Relaxed structures: P63/mmc Ti2InN(0001) on Fddd TiSi2(001)

7 cells of Ti2InN(0001) on 3 of TiSi2(001), with [1-540] along [010]; the film is strained by +2.0% and +1.5% in the plane and −1.1% along its normal. The learned potential PET-MAD placed the film on the substrate, for up to three pairs of terminations. DFT then relaxed up to 6 Å on each side of the interface, with the rest of the substrate held and the rest of the film rigid, and the same atoms of each slab alone.

The interface (14 In, 14 N, 36 Si and 46 Ti atoms), relaxed in r2SCAN+rVV10:
110
Lattice="7.1139 4.1312 0 -7.1555 4.1312 0 0 0 38.4" pbc="T T F"
Ti -2.403 4.13 7.042
Ti 2.353 4.13 7.042
Ti 7.11 4.13 7.042
Si -2.375 1.488 7.064
Si 2.381 1.488 7.064
Si -0.024 2.642 7.066
Si -0.018 5.619 7.064
Si -2.423 6.773 7.066
Si 2.333 6.773 7.066
Ti -4.778 4.131 9.145
Ti -0.022 4.131 9.145
Ti 4.735 4.131 9.145
Si 0.021 1.376 9.173
Si -2.422 2.752 9.171
Si 2.334 2.752 9.171
Si -2.378 5.507 9.173
Si 2.378 5.507 9.173
Si -0.065 6.883 9.171
Ti -1.2 2.065 11.28
Ti 3.556 2.065 11.28
Si -3.562 3.47 11.277
Si 1.195 3.47 11.277
Si 5.951 3.47 11.277
Si -5.997 4.792 11.278
Si -1.241 4.792 11.278
Si 3.515 4.792 11.278
Ti 1.157 6.197 11.28
Ti 1.175 2.07 13.395
Si -5.947 3.471 13.427
Si -1.182 3.456 13.381
Si 3.591 3.458 13.423
Si -3.665 4.808 13.381
Si 1.137 4.798 13.415
Si 5.918 4.778 13.402
Ti -1.236 6.193 13.392
Ti 3.533 6.191 13.368
Si -0.049 2.771 15.539
Ti -2.416 4.174 15.452
Si 4.744 5.485 15.457
Si 0.019 5.57 15.541
Si 2.332 6.807 15.511
Ti 0.007 0.019 15.639
Si 2.378 1.423 15.587
Ti 2.362 4.117 15.573
Si -2.44 6.826 15.585
Si -2.418 2.729 17.392
Ti -4.852 3.996 17.597
Ti -0.081 4.223 17.617
Ti 4.89 4.151 17.62
Si -2.566 5.25 17.802
Si 2.547 5.367 17.797
Si -0.04 6.846 17.848
Si -0.052 1.651 17.866
Si 2.373 2.784 17.871
Ti -2.309 2.677 19.836
Ti -4.353 5.131 19.941
Ti -1.281 5.693 19.942
Ti 1.642 6.282 19.929
Ti -0.299 0.277 19.993
Ti 0.743 3.228 19.995
Ti 3.707 3.882 20.025
N -4.029 3.294 21.05
N 1.069 1.499 21.118
N -0.993 3.865 21.076
N 2.034 4.478 21.115
N 5.106 5.063 21.09
N -3.021 6.244 21.101
N 0.018 6.822 21.148
Ti -2.677 4.452 22.13
Ti 3.408 5.679 22.138
Ti -0.667 2.09 22.154
Ti 2.419 2.678 22.191
Ti 5.46 3.283 22.175
Ti -5.73 3.877 22.16
Ti 0.355 5.046 22.168
In -0.285 0.335 24.529
In -2.336 2.696 24.529
In 0.719 3.286 24.529
In 3.774 3.876 24.529
In -4.386 5.057 24.529
In -1.331 5.647 24.529
In 1.723 6.237 24.529
Ti -0.636 2.109 26.87
Ti 2.419 2.699 26.87
Ti 5.474 3.289 26.87
Ti -5.741 3.879 26.87
Ti -2.686 4.469 26.87
Ti 0.368 5.059 26.87
Ti 3.423 5.65 26.87
N 1.065 1.517 27.943
N -4.04 3.288 27.943
N -0.985 3.878 27.943
N 2.07 4.468 27.943
N 5.125 5.058 27.943
N -3.035 6.239 27.943
N 0.019 6.829 27.943
Ti -0.289 0.339 29.023
Ti -2.339 2.7 29.023
Ti 0.715 3.29 29.023
Ti 3.77 3.88 29.023
Ti -4.39 5.061 29.023
Ti -1.335 5.651 29.023
Ti 1.72 6.241 29.023
In -0.634 2.123 31.467
In 2.42 2.713 31.467
In 5.475 3.304 31.467
In -5.739 3.894 31.467
In -2.685 4.484 31.467
In 0.37 5.074 31.467
In 3.425 5.664 31.467

The strained slab of P63/mmc Ti2InN(0001) alone (14 In, 14 N and 28 Ti atoms), relaxed in r2SCAN+rVV10:
56
Lattice="7.1139 4.1312 0 -7.1555 4.1312 0 0 0 25.6" pbc="T T F"
Ti -0.301 0.337 7.038
Ti -2.351 2.697 7.038
Ti 0.704 3.287 7.038
Ti 3.759 3.877 7.038
Ti -4.401 5.058 7.038
Ti -1.347 5.648 7.038
Ti 1.708 6.238 7.038
N 1.044 1.513 8.109
N -4.062 3.283 8.109
N -1.007 3.873 8.109
N 2.048 4.464 8.109
N 5.103 5.054 8.109
N -3.057 6.234 8.109
N -0.002 6.824 8.109
Ti -0.662 2.103 9.196
Ti 2.393 2.693 9.196
Ti 5.447 3.283 9.196
Ti -5.767 3.873 9.196
Ti -2.712 4.464 9.196
Ti 0.342 5.054 9.196
Ti 3.397 5.644 9.196
In -0.305 0.334 11.568
In -2.356 2.695 11.568
In 0.699 3.285 11.568
In 3.754 3.875 11.568
In -4.406 5.056 11.568
In -1.351 5.646 11.568
In 1.703 6.236 11.568
Ti -0.656 2.107 13.91
Ti 2.399 2.697 13.91
Ti 5.454 3.288 13.91
Ti -5.761 3.878 13.91
Ti -2.706 4.468 13.91
Ti 0.348 5.058 13.91
Ti 3.403 5.648 13.91
N 1.046 1.516 14.982
N -4.06 3.286 14.982
N -1.005 3.877 14.982
N 2.05 4.467 14.982
N 5.105 5.057 14.982
N -3.055 6.237 14.982
N -0.001 6.827 14.982
Ti -0.309 0.338 16.063
Ti -2.359 2.699 16.063
Ti 0.695 3.289 16.063
Ti 3.75 3.879 16.063
Ti -4.41 5.059 16.063
Ti -1.355 5.649 16.063
Ti 1.7 6.24 16.063
In -0.654 2.122 18.506
In 2.4 2.712 18.506
In 5.455 3.302 18.506
In -5.76 3.893 18.506
In -2.705 4.483 18.506
In 0.35 5.073 18.506
In 3.405 5.663 18.506
